Relaxed structures from a DFT study of one CO2 molecule in organosilicate glass (SiCOH) with two methyl groups to three Si (modelled as Si27C18O45H54)

They can include metastable forms, forms that only their symmetry keeps from distorting, and reference structures, such as a clean host or a free molecule. Many lattices were held, and may come from another functional. Learned potentials proposed many of the starting structures, and made any amorphous part.

A cell of the film with one added CO2 (19 C, 54 H, 47 O and 27 Si atoms), relaxed in r2SCAN+rVV10:
147
Lattice="12.579 0.0609 0.2249 0.062 11.8359 0.0011 0.2299 -0.0009 12.4264" pbc="T T T"
O 1.014 9.852 0.046
Si 2.505 9.269 0.317
O 11.929 0.174 0.425
H 2.947 4.259 0.386
H 7.383 8.239 0.447
C 6.545 8.945 0.441
O 8.255 11.238 0.357
Si 4.404 11.781 0.495
H 9.501 6.359 0.628
O 3.477 10.492 0.752
Si 2.193 1.998 1.001
H 5.716 8.507 1.005
C 10.921 9.418 1.022
O 3.648 1.284 1.078
H 11.57 3.057 1.147
Si 12.344 10.566 1.073
C 2.362 3.81 1.193
H 1.378 4.289 1.218
Si 7.062 10.532 1.218
H 5.462 4.699 1.283
H 9.75 4.745 1.298
H 5.686 6.466 1.317
O 5.811 11.578 1.263
H 2.019 7.098 1.398
H 10.014 9.895 1.394
C 9.88 5.813 1.494
H 10.953 6.009 1.58
H 11.124 8.525 1.621
C 2.48 8.046 1.694
C 5.278 5.612 1.861
H 4.199 5.752 1.939
H 2.862 4.019 2.142
H 3.489 7.836 2.06
O 1.228 1.435 2.168
O 0.237 10.818 2.391
H 9.027 1.877 2.468
H 1.91 8.455 2.537
O 7.602 10.286 2.732
Si 9.025 6.29 3.05
O 8.561 7.845 2.999
Si 0.442 0.402 3.117
O 7.701 5.367 3.323
C 8.848 1.732 3.54
Si 6.079 5.471 3.502
H 8.434 0.728 3.665
O 11.618 1.147 3.746
H 2.854 5.393 3.833
Si 8.254 9.239 3.793
H 10.539 10.158 3.78
H 8.095 2.463 3.852
H 1.097 5.356 4.101
O 5.516 4.144 4.251
O 10.062 6.086 4.302
O 1.353 0.126 4.428
O 5.731 6.769 4.435
Si 10.42 1.974 4.452
O 10.839 3.56 4.466
C 9.792 9.905 4.538
C 2.071 5.407 4.596
O 7.161 8.92 4.969
H 4.972 1.256 5.072
H 2.141 6.373 5.11
O 1.947 2.585 5.154
H 10.223 9.13 5.184
H 9.609 10.79 5.152
Si 10.36 4.862 5.313
H 6.661 1.589 5.489
Si 6.467 7.609 5.613
Si 1.594 1.101 5.696
C 5.622 1.777 5.781
Si 5.322 3.583 5.779
Si 2.289 4.045 5.812
O 10.32 1.495 6.016
O 9.008 4.473 6.121
O 3.834 3.991 6.335
O 11.541 5.3 6.338
O 7.603 6.683 6.314
H 7.388 10.996 6.5
O 2.789 0.555 6.625
O 0.251 1.107 6.578
O 6.412 4.34 6.725
H 0.189 7.912 6.656
O 5.384 8.025 6.722
H 5.47 1.338 6.77
H 11.748 9.412 6.78
Si 7.782 5.179 6.93
O 1.253 4.256 7.066
Si 11.356 1.609 7.258
O 4.092 10.207 7.282
H 8.456 0.204 7.382
H 8.756 10.287 7.369
C 7.999 11.078 7.404
C 12.141 8.653 7.466
Si 12.246 4.545 7.615
O 11.452 3.128 7.804
Si 2.948 11.242 7.761
H 11.293 8.08 7.854
Si 4.865 8.944 7.936
O 1.535 10.491 7.867
O 10.833 0.608 8.408
Si 0.497 9.458 8.565
C 8.148 5.218 8.731
O 3.86 8.078 8.843
O 6.094 9.505 8.833
H 4.272 2.987 8.879
Si 6.941 10.906 8.887
O 5.862 0.348 8.961
H 8.855 4.431 9.012
H 8.549 6.181 9.061
O 3.263 0.046 9.196
C 12.052 5.489 9.173
H 12.602 6.432 9.178
H 7.209 5.027 9.256
H 2.375 5.481 9.423
H 10.995 5.7 9.367
O 1.319 8.435 9.523
O 12.029 10.383 9.694
Si 11.409 11.866 9.834
Si 4.568 0.762 9.864
C 4.353 2.587 9.896
H 12.426 4.879 10.001
Si 2.758 7.837 10.012
H 7.932 2.148 10.213
C 2.589 6.037 10.341
O 7.792 10.862 10.271
O 12.461 1.067 10.408
H 3.43 2.847 10.425
H 5.193 3.086 10.39
H 3.517 5.645 10.762
O 5.819 6.452 10.906
O 10.169 11.795 10.85
H 1.779 5.844 11.053
C 7.932 1.746 11.232
O 4.822 0.13 11.337
O 3.255 8.63 11.343
Si 8.612 11.844 11.278
C 6.763 5.986 11.411
H 6.911 1.801 11.621
H 6.444 9.093 11.834
H 8.552 2.399 11.855
O 7.705 5.511 11.914
Si 12.694 1.434 11.978
O 1.716 1.6 12
H 12.129 3.845 12.021
H 10.695 2.831 12.208
H 10.966 9.107 12.414
C 11.749 2.93 12.485

A cell of the film with one added CO2 (19 C, 54 H, 47 O and 27 Si atoms), relaxed in r2SCAN+rVV10:
147
Lattice="12.579 0.0609 0.2249 0.062 11.8359 0.0011 0.2299 -0.0009 12.4264" pbc="T T T"
O 1.043 9.892 0.058
Si 2.52 9.281 0.348
H 2.924 4.235 0.411
O 8.248 11.135 0.406
O 11.909 0.17 0.503
H 7.263 8.211 0.495
Si 4.418 11.779 0.55
H 8.811 5.946 0.602
C 6.435 8.921 0.595
O 3.507 10.479 0.818
O 3.65 1.276 1.128
Si 2.194 1.989 1.074
H 10.484 6.277 1.076
C 10.968 9.377 1.07
Si 12.367 10.556 1.114
H 5.937 6.314 1.186
H 11.583 3.065 1.258
C 2.392 3.799 1.262
H 5.485 4.607 1.303
H 9.785 4.673 1.348
H 5.683 8.478 1.255
Si 7.042 10.504 1.305
O 5.828 11.598 1.321
H 1.422 4.296 1.359
C 9.573 5.745 1.365
H 1.991 7.096 1.382
H 10.049 9.837 1.434
H 4.321 5.859 1.739
C 2.454 8.035 1.704
H 11.194 8.501 1.687
C 5.377 5.588 1.78
H 3.453 7.81 2.089
O 1.244 1.416 2.25
H 2.971 4.001 2.167
O 0.283 10.781 2.43
H 9.045 1.801 2.496
H 1.87 8.433 2.541
O 7.596 10.265 2.816
Si 8.963 6.238 3.026
O 8.536 7.804 3.012
Si 0.461 0.359 3.177
O 7.665 5.323 3.414
Si 6.037 5.459 3.489
C 8.859 1.69 3.571
H 8.426 0.697 3.722
O 11.617 1.066 3.796
H 2.803 5.374 3.811
Si 8.26 9.187 3.841
H 10.547 10.104 3.804
H 8.121 2.444 3.863
H 1.047 5.316 4.073
O 5.401 4.14 4.194
O 10.099 6.002 4.182
O 5.7 6.749 4.442
O 1.351 0.083 4.503
Si 10.431 1.921 4.486
O 10.888 3.495 4.476
C 2.019 5.382 4.572
C 9.815 9.831 4.569
H 4.797 1.224 4.956
O 7.196 8.843 5.035
H 2.072 6.35 5.082
O 1.892 2.56 5.175
H 10.259 9.046 5.192
H 9.64 10.706 5.204
H 6.511 1.51 5.285
Si 10.361 4.819 5.258
C 5.495 1.713 5.641
Si 6.446 7.546 5.647
Si 5.246 3.527 5.706
Si 1.569 1.085 5.754
Si 2.242 4.032 5.801
O 8.98 4.428 6.01
O 10.308 1.464 6.057
O 3.789 3.971 6.318
O 11.488 5.298 6.327
O 7.53 6.585 6.387
H 7.41 11.021 6.532
O 0.228 1.085 6.641
H 5.387 1.254 6.626
O 6.391 4.206 6.642
O 2.766 0.578 6.703
O 5.357 8.006 6.735
Si 7.753 5.043 6.889
H 11.707 9.423 6.87
H 12.665 7.942 6.973
O 1.213 4.266 7.054
Si 11.334 1.604 7.305
O 4.122 10.242 7.268
H 8.437 0.272 7.413
H 8.792 10.362 7.422
C 8.012 11.13 7.441
Si 12.207 4.557 7.608
C 12.084 8.659 7.56
O 11.421 3.137 7.812
Si 2.952 11.227 7.795
Si 4.869 8.966 7.928
O 1.56 10.433 7.877
H 11.22 8.137 7.984
O 10.811 0.631 8.48
Si 0.5 9.454 8.62
C 8.21 4.902 8.663
H 8.732 3.95 8.812
O 6.121 9.51 8.811
H 4.204 2.941 8.906
O 3.848 8.147 8.856
Si 6.94 10.931 8.91
O 5.837 0.35 8.989
H 8.894 5.698 8.967
C 12.059 5.503 9.171
H 12.644 6.425 9.167
H 7.331 4.917 9.311
O 3.318 11.819 9.256
H 11.02 5.754 9.4
H 2.488 5.492 9.451
O 1.314 8.425 9.584
O 12.075 10.424 9.749
Si 4.547 0.739 9.911
C 4.295 2.557 9.929
Si 11.399 11.879 9.901
H 12.437 4.872 9.983
Si 2.779 7.866 10.042
O 8.493 7.923 10.175
C 7.428 7.456 10.293
O 7.753 10.875 10.314
H 7.979 2.167 10.39
H 5.129 3.079 10.411
C 2.71 6.057 10.363
O 6.381 6.955 10.427
O 12.415 1.105 10.496
H 3.371 2.807 10.459
H 3.685 5.721 10.734
O 10.153 11.751 10.906
H 1.952 5.808 11.113
O 4.824 0.119 11.387
C 7.936 1.706 11.382
O 3.283 8.658 11.372
Si 8.6 11.797 11.35
H 6.902 1.751 11.735
H 6.2 9.075 12.043
Si 12.673 1.441 12.068
O 1.696 1.601 12.08
H 8.54 2.312 12.066
H 12.101 3.848 12.119
H 10.676 2.828 12.346
H 11.019 9.045 12.467
C 11.735 2.934 12.598

A cell of the film (18 C, 54 H, 45 O and 27 Si atoms), relaxed in r2SCAN+rVV10:
144
Lattice="12.579 0.0609 0.2249 0.062 11.8359 0.0011 0.2299 -0.0009 12.4264" pbc="T T T"
O 0.979 9.697 0.131
H 7.373 8.226 0.304
Si 2.519 9.233 0.345
O 8.2 11.215 0.29
O 11.996 0.112 0.401
H 2.95 4.272 0.398
C 6.514 8.898 0.406
Si 4.384 11.771 0.49
H 9.042 5.934 0.688
O 3.4 10.528 0.762
Si 2.208 2.013 1.002
H 5.767 8.402 1.035
O 3.667 1.304 1.051
H 6.029 6.147 1.148
C 10.866 9.444 1.09
Si 12.344 10.519 1.111
H 11.624 3.003 1.233
C 2.381 3.822 1.215
Si 7.036 10.491 1.17
H 1.398 4.303 1.262
H 5.558 4.447 1.331
H 10.674 6.226 1.309
O 5.78 11.529 1.262
H 2.181 7.034 1.422
H 9.981 9.983 1.431
H 9.913 4.646 1.534
C 9.726 5.723 1.518
H 4.398 5.732 1.692
C 2.624 7.995 1.705
H 11.016 8.569 1.731
C 5.449 5.449 1.761
H 3.656 7.818 2.02
O 1.25 1.424 2.162
H 2.902 4.027 2.154
O 0.231 10.822 2.42
H 9.036 1.883 2.488
H 2.081 8.373 2.578
O 7.63 10.258 2.664
O 8.519 7.796 3.04
Si 0.454 0.412 3.127
Si 8.997 6.247 3.12
O 7.705 5.303 3.458
Si 6.074 5.432 3.488
C 8.858 1.713 3.557
H 8.46 0.7 3.659
O 11.642 1.188 3.753
Si 8.215 9.226 3.771
H 10.533 10.054 3.819
H 8.092 2.425 3.88
H 2.844 5.4 3.878
H 1.088 5.368 4.157
O 5.454 4.167 4.295
O 10.078 6.073 4.338
O 5.681 6.793 4.312
O 1.367 0.138 4.435
Si 10.421 1.965 4.482
O 10.796 3.556 4.554
C 2.066 5.414 4.646
C 9.745 9.867 4.554
O 7.055 8.972 4.9
H 5.013 1.291 5.149
H 9.575 10.788 5.118
O 1.965 2.589 5.179
H 2.142 6.378 5.163
H 10.116 9.108 5.253
Si 10.348 4.874 5.393
Si 6.393 7.628 5.511
H 6.695 1.657 5.566
Si 1.606 1.104 5.709
Si 5.314 3.627 5.837
C 5.653 1.829 5.856
Si 2.287 4.047 5.855
O 10.325 1.442 6.031
O 9.006 4.546 6.246
O 7.567 6.733 6.183
O 3.823 4.005 6.402
O 11.547 5.302 6.403
H 7.387 11.06 6.429
O 2.793 0.547 6.644
O 0.262 1.102 6.59
O 5.304 7.975 6.642
H 5.508 1.392 6.846
O 6.395 4.419 6.767
H 12.655 7.934 6.927
H 11.63 9.373 6.887
Si 7.743 5.301 6.952
O 1.247 4.227 7.107
O 4.093 10.187 7.236
H 8.425 0.277 7.339
Si 11.361 1.576 7.272
H 8.777 10.37 7.282
C 7.996 11.136 7.335
C 12.069 8.617 7.549
Si 12.242 4.511 7.665
Si 2.94 11.198 7.741
O 11.436 3.096 7.816
O 1.532 10.426 7.81
Si 4.871 8.92 7.871
H 11.25 8.047 7.998
O 10.855 0.559 8.415
Si 0.507 9.429 8.579
C 8.051 5.586 8.742
O 6.151 9.458 8.705
H 4.161 2.883 8.828
O 3.904 8.087 8.848
Si 6.952 10.882 8.813
O 5.832 0.284 8.942
H 8.858 6.313 8.883
H 7.153 5.991 9.221
O 3.303 11.784 9.204
H 8.328 4.66 9.256
C 12.078 5.403 9.258
H 12.585 6.37 9.265
H 2.497 5.463 9.457
H 11.025 5.554 9.515
O 1.353 8.403 9.516
O 12.108 10.392 9.744
Si 4.543 0.694 9.851
C 4.301 2.514 9.851
Si 11.433 11.853 9.855
H 12.528 4.784 10.041
Si 2.801 7.843 10.015
H 7.956 2.084 10.091
O 7.818 10.815 10.187
H 5.155 3.043 10.285
O 12.441 1.103 10.424
H 3.401 2.772 10.418
C 2.713 6.04 10.363
H 3.678 5.696 10.753
O 10.181 11.749 10.854
C 7.936 1.707 11.12
H 1.944 5.81 11.108
Si 8.605 11.803 11.213
O 4.815 0.084 11.33
O 3.276 8.652 11.346
H 6.909 1.78 11.489
H 8.554 2.368 11.736
H 6.311 9.049 11.838
Si 12.702 1.421 12
O 1.718 1.637 12
H 11.989 3.795 12.079
H 10.649 2.688 12.403
H 10.904 9.098 12.495
C 11.714 2.862 12.581

A cell of the film with one added CO2 (19 C, 54 H, 47 O and 27 Si atoms), relaxed in r2SCAN+rVV10:
147
Lattice="12.1381 -0.1756 0.0355 -0.1779 12.2876 0.3125 0.0369 0.3095 12.2571" pbc="T T T"
O 1.191 7.294 0.206
H 10.857 5.154 0.262
H 4.061 9.591 0.513
C 4.539 10.579 0.483
O 2.053 11.847 0.493
H 9.334 3.103 0.715
C 9.949 2.221 0.91
H 5.524 10.5 0.949
O 4.249 1.027 1
Si 10.775 9.353 0.989
O 7.22 4.544 1.068
H 9.281 1.387 1.153
Si 5.657 1.77 1.223
C 11.366 5.194 1.23
O 4.68 6.837 1.19
O 11.889 10.529 1.231
H 12.025 4.325 1.294
H 8.376 9.065 1.329
Si 3.444 11.805 1.305
Si 0.187 6.91 1.433
H 8.82 10.779 1.387
O 6.767 0.69 1.726
O 11.305 7.985 1.668
C 9.133 9.773 1.685
H 10.555 2.429 1.797
H 10.603 5.111 2.012
O 5.571 2.956 2.338
O 2.751 3.995 2.277
Si 6.633 4.194 2.566
O 1.078 6.72 2.779
Si 4.987 6.796 2.766
H 9.125 9.737 2.777
O 3.151 11.456 2.865
O 5.798 5.457 3.147
O 5.88 8.085 3.178
O 6.482 10.641 3.212
O 2.206 9.041 3.267
O 8.649 0.012 3.429
H 8.562 2.9 3.372
C 3.162 3.846 3.362
Si 6.892 12.197 3.424
O 3.599 6.8 3.595
C 7.971 3.747 3.732
Si 2.135 7.483 3.719
H 11.46 11.859 3.651
H 8.646 4.595 3.894
H 1.537 1.74 3.97
Si 2.941 10.304 3.966
Si 5.878 9.417 4.087
H 11.924 1.615 4.228
H 10.921 10.284 4.221
O 6.212 0.551 4.323
H 0.73 3.264 4.418
H 10.926 5.996 4.363
O 3.551 3.699 4.454
O 4.373 9.79 4.535
C 11.038 11.334 4.511
C 0.733 2.179 4.572
H 7.545 3.467 4.7
H 10.82 7.723 4.723
Si 9.417 12.004 5.048
C 10.944 6.732 5.172
O 1.652 7.384 5.25
O 2.099 10.851 5.221
H 11.772 11.357 5.322
O 6.761 9.208 5.421
O 9.682 1.128 5.54
H 10.083 6.546 5.823
O 4.102 0.19 5.85
Si 5.699 0.421 5.872
O 8.699 10.893 5.995
H 10.151 4.109 6.084
Si 0.378 6.808 6.09
Si 0.961 1.823 6.374
H 5.567 2.806 6.361
O 0.709 5.256 6.46
Si 7.341 10.222 6.575
Si 2.605 11.622 6.579
O 1.611 0.37 6.673
H 3.822 5.392 6.699
C 6.061 1.945 6.825
O 6.246 11.401 6.849
H 7.134 2.135 6.897
C 9.669 3.624 6.938
H 8.597 3.831 6.892
Si 10.082 1.832 6.955
O 1.92 2.962 7.03
O 11.676 1.659 7.2
O 0.279 7.708 7.432
Si 1.698 4.494 7.518
H 3.732 9.734 7.641
C 3.316 5.36 7.67
H 5.67 1.844 7.844
H 10.072 4.085 7.848
H 8.117 8.289 7.819
C 2.949 10.441 7.937
H 3.175 6.39 8.018
O 9.278 1.066 8.14
C 7.651 9.242 8.087
H 2.05 9.872 8.188
H 3.976 4.851 8.382
H 6.7 9.026 8.579
H 8.303 9.757 8.797
H 3.277 10.964 8.842
O 0.876 4.467 8.925
H 9.774 6.941 8.949
Si -0.045 7.918 9
O 11.805 9.337 9.237
Si 9.4 0.343 9.585
H 7.307 4.206 9.564
H 10.861 5.678 9.559
C 10.642 6.75 9.589
O 10.1 11.265 9.724
O 1.298 7.529 9.829
H 6.946 11.719 9.754
H 2.151 1.788 10.015
H 3.37 3.071 10.141
H 6.464 7.584 10.136
H 8.188 5.496 10.397
Si 11.263 10.348 10.363
H 7.181 0.866 10.485
Si 1.129 3.983 10.457
C 7.803 4.477 10.502
C 7.536 12.236 10.519
O 10.169 1.333 10.611
C 2.432 2.693 10.565
H 8.657 3.804 10.63
H 10.362 7.023 10.613
O 0.32 11.466 10.913
O 11.828 3.323 11.083
O 3.493 7.137 11.141
Si 1.9 6.883 11.177
C 6.249 7.878 11.168
H 5.992 8.941 11.176
O 1.584 5.305 11.29
H 7.581 11.596 11.406
H 2.631 2.421 11.605
O 5.282 5.255 11.635
O 10.673 9.485 11.618
H 7.172 7.751 11.746
H 4.709 11.16 11.687
Si 11.058 2.06 11.753
Si 6.615 4.348 11.894
Si 4.907 6.831 11.864
O 6.174 2.779 12.093
O 0.054 1.207 12.264
Si 0.53 12.034 12.428

A cell of the film with one added CO2 (19 C, 54 H, 47 O and 27 Si atoms), relaxed in r2SCAN+rVV10:
147
Lattice="12.1381 -0.1756 0.0355 -0.1779 12.2876 0.3125 0.0369 0.3095 12.2571" pbc="T T T"
O 1.008 7.295 0.192
H 10.583 5.328 0.348
H 3.928 9.682 0.537
C 4.415 10.665 0.553
H 9.274 3.102 0.709
O 1.908 11.914 0.691
C 9.86 2.191 0.853
Si 10.642 9.368 0.965
H 5.398 10.555 1.017
O 4.12 1.1 1.115
H 9.168 1.369 1.066
O 7.138 4.547 1.123
H 11.751 4.36 1.236
O 4.826 6.947 1.183
H 8.246 8.989 1.21
O 11.71 10.577 1.232
H 8.611 10.724 1.235
Si 5.559 1.799 1.313
C 11.16 5.275 1.277
Si 3.336 11.867 1.434
O 1.373 2.864 1.527
Si 0.046 6.954 1.461
C 2.227 3.658 1.614
C 8.955 9.741 1.573
H 10.485 2.333 1.741
O 3.075 4.455 1.704
O 11.19 8.043 1.715
O 6.649 0.682 1.77
H 10.442 5.185 2.1
O 5.526 2.956 2.451
Si 6.569 4.213 2.633
H 8.907 9.735 2.665
O 1.003 6.778 2.763
Si 4.983 6.837 2.778
O 3.127 11.494 3.001
O 5.734 5.478 3.203
O 8.667 0.022 3.306
O 5.891 8.087 3.269
O 6.442 10.656 3.286
H 8.557 2.983 3.396
O 2.114 9.106 3.361
Si 6.886 12.207 3.449
O 3.546 6.882 3.508
H 11.515 11.908 3.497
Si 2.078 7.518 3.708
C 7.935 3.797 3.78
H 0.845 1.265 4.015
H 8.574 4.668 3.959
H 10.961 10.311 3.979
Si 2.913 10.32 4.08
Si 5.863 9.422 4.163
H 2.366 2.105 4.331
C 11.087 11.341 4.327
O 6.335 0.567 4.427
H 0.841 3.005 4.356
H 10.89 5.963 4.366
C 1.308 2.047 4.616
O 4.345 9.757 4.602
H 7.531 3.473 4.745
H 10.788 7.687 4.749
Si 9.482 12.018 4.891
H 11.814 11.315 5.145
C 10.917 6.689 5.183
O 1.628 7.337 5.243
O 9.797 1.142 5.375
O 2.13 10.865 5.379
O 6.761 9.232 5.489
H 10.063 6.495 5.841
O 8.771 10.909 5.846
O 4.242 0.105 5.945
Si 5.828 0.404 5.975
H 10.243 4.106 6.06
Si 0.36 6.761 6.086
Si 1.185 1.783 6.434
H 5.677 2.802 6.44
O 0.707 5.212 6.458
Si 7.484 10.236 6.565
Si 2.737 11.577 6.73
Si 10.206 1.787 6.814
H 3.814 5.488 6.784
O 1.823 0.372 6.924
C 6.129 1.937 6.938
C 9.776 3.572 6.892
H 8.7 3.763 6.864
O 11.802 1.616 7.036
O 6.424 11.416 6.958
H 7.196 2.121 7.085
O 2.011 2.996 7.145
O 0.261 7.656 7.433
Si 1.697 4.531 7.567
H 8.528 8.353 7.638
C 3.275 5.467 7.738
H 3.825 9.606 7.673
H 10.179 3.992 7.821
H 5.665 1.844 7.927
O 9.405 0.956 7.96
H 3.084 6.502 8.043
C 8.005 9.242 8.008
C 3.108 10.348 8.04
H 2.199 9.826 8.353
H 3.929 5.009 8.489
H 7.146 8.911 8.595
H 8.687 9.789 8.662
O 0.836 4.517 8.95
H 9.73 6.908 8.94
H 3.535 10.835 8.923
Si -0.079 7.872 8.996
O 11.793 9.296 9.226
Si 9.43 0.35 9.461
H 7.025 11.605 9.544
H 7.205 4.228 9.616
H 10.806 5.65 9.578
C 10.595 6.724 9.585
O 1.254 7.469 9.837
O 10.217 11.324 9.765
H 2.032 1.808 9.914
H 6.061 7.636 9.895
H 3.281 3.044 10.127
H 7.141 0.811 10.187
C 7.547 12.192 10.306
Si 11.305 10.307 10.376
O 10.035 1.47 10.466
C 2.333 2.665 10.527
Si 1.057 3.989 10.471
H 8.159 5.447 10.47
C 7.724 4.446 10.557
H 10.313 7.02 10.601
H 8.541 3.726 10.658
C 6.067 7.929 10.949
H 5.805 8.99 11.01
O 0.418 11.321 10.968
O 11.741 3.366 11.075
Si 1.805 6.869 11.226
H 7.569 11.609 11.234
O 3.385 7.155 11.276
H 7.089 7.81 11.326
O 1.533 5.277 11.355
H 2.519 2.308 11.541
O 10.634 9.451 11.595
Si 10.944 2.079 11.663
O 5.234 5.302 11.651
H 4.593 11.291 11.77
Si 6.533 4.358 11.949
Si 4.865 6.881 11.863
O 12.051 0.987 12.107
O 6.043 2.806 12.17
Si 0.446 12.018 12.444

A cell of the film with one added CO2 (19 C, 54 H, 47 O and 27 Si atoms), relaxed in r2SCAN+rVV10:
147
Lattice="12.1381 -0.1756 0.0355 -0.1779 12.2876 0.3125 0.0369 0.3095 12.2571" pbc="T T T"
O 11.909 0.623 0.102
Si 0.317 11.653 0.311
H 10.735 4.999 0.44
H 9.162 3.114 0.615
H 3.894 9.64 0.638
C 4.335 10.643 0.584
C 9.684 2.175 0.812
O 1.817 11.839 0.82
H 8.935 1.386 0.936
Si 10.539 9.276 0.94
H 5.357 10.591 0.97
O 4.037 1.079 1.113
O 7.076 4.537 1.059
O 4.96 6.983 1.098
H 8.126 8.969 1.236
H 8.556 10.69 1.237
Si 5.437 1.848 1.29
O 11.647 10.428 1.282
C 11.274 5.101 1.386
H 11.974 4.264 1.456
Si -0.005 6.889 1.46
Si 3.279 11.841 1.496
O 11.019 7.889 1.623
C 8.872 9.697 1.573
O 6.575 0.792 1.782
H 10.207 2.283 1.768
H 10.541 5.011 2.196
O 5.368 3.053 2.382
Si 6.505 4.23 2.575
Si 5.015 6.896 2.7
H 8.853 9.701 2.666
O 0.954 6.874 2.766
Si 7 -0.004 3.123
O 3.145 11.513 3.083
H 11.682 -0.041 3.163
O 5.765 5.546 3.172
O 5.889 8.154 3.223
O 6.365 10.74 3.242
O 8.606 0.073 3.275
H 8.415 2.877 3.325
O 3.534 6.91 3.326
O 2.116 9.139 3.427
C 7.851 3.73 3.711
Si 2.091 7.536 3.685
H 11.037 10.578 3.791
H 8.547 4.56 3.875
H 1.344 1.078 4.013
Si 5.868 9.481 4.13
H 0.969 2.803 4.197
Si 2.93 10.333 4.157
C 11.1 11.574 4.237
O 6.29 0.621 4.436
H 2.619 2.219 4.435
H 10.968 5.95 4.418
C 1.563 1.974 4.596
H 7.446 3.442 4.687
H 10.908 7.689 4.732
O 4.368 9.762 4.656
Si 9.463 12.123 4.837
H 11.812 11.512 5.067
C 11.015 6.707 5.206
O 1.742 7.253 5.231
O 9.694 1.242 5.338
O 6.854 9.292 5.394
O 2.155 10.859 5.465
O 8.851 10.962 5.801
H 10.157 6.559 5.869
O 4.271 0.095 6.033
Si 5.849 0.421 5.999
H 10.253 4.185 6.035
C 6.455 6.547 6.024
O 5.333 6.874 6.011
O 7.571 6.202 6.059
Si 0.453 6.785 6.115
Si 1.254 1.773 6.404
H 5.639 2.798 6.52
Si 7.564 10.274 6.503
O 0.744 5.257 6.598
O 11.824 1.617 6.848
Si 10.228 1.851 6.754
Si 2.761 11.573 6.816
C 9.828 3.637 6.879
H 8.753 3.832 6.901
O 6.494 11.433 6.923
O 1.847 0.376 6.993
C 6.164 1.948 6.97
H 7.23 2.177 7.037
H 3.888 5.306 7.12
O 2.01 2.995 7.168
O 0.369 7.771 7.403
H 8.736 8.444 7.526
Si 1.674 4.489 7.696
H 3.806 9.571 7.738
H 10.272 4.044 7.794
O 9.482 1.025 7.941
C 8.078 9.23 7.912
H 5.78 1.824 7.989
C 3.26 5.368 8.012
C 3.138 10.348 8.127
H 3.104 6.427 8.238
H 7.219 8.754 8.391
H 2.227 9.868 8.492
H 8.633 9.791 8.668
H 3.808 4.918 8.848
H 9.766 6.936 8.801
O 0.752 4.362 9.036
Si -0.036 7.909 8.963
H 3.63 10.83 8.98
O 11.861 9.323 9.271
Si 9.484 0.377 9.421
H 10.847 5.671 9.419
C 10.617 6.741 9.46
H 7.037 11.731 9.498
H 7.12 4.14 9.56
H 5.865 7.697 9.719
O 10.199 11.301 9.685
O 1.254 7.424 9.824
H 1.989 1.696 10.121
H 7.212 0.923 10.166
H 3.268 2.918 10.217
C 7.584 12.286 10.267
H 8.113 5.359 10.368
Si 11.272 10.323 10.382
O 10.166 1.421 10.456
C 7.651 4.374 10.491
H 10.309 6.991 10.482
H 8.45 3.636 10.608
Si 1.062 3.923 10.572
C 2.322 2.59 10.662
C 5.995 7.959 10.775
H 5.767 9.024 10.888
H 7.048 7.808 11.037
O 0.317 11.38 11.043
Si 1.781 6.849 11.232
H 7.586 11.688 11.186
O 11.782 3.316 11.269
O 3.344 7.209 11.33
O 1.582 5.252 11.359
O 5.198 5.335 11.568
O 10.543 9.457 11.56
H 2.528 2.312 11.699
Si 10.917 2.034 11.755
Si 4.864 6.921 11.784
H 4.411 11.236 11.783
Si 6.46 4.35 11.888
O 5.913 2.821 12.127
O 0.958 7.562 12.427
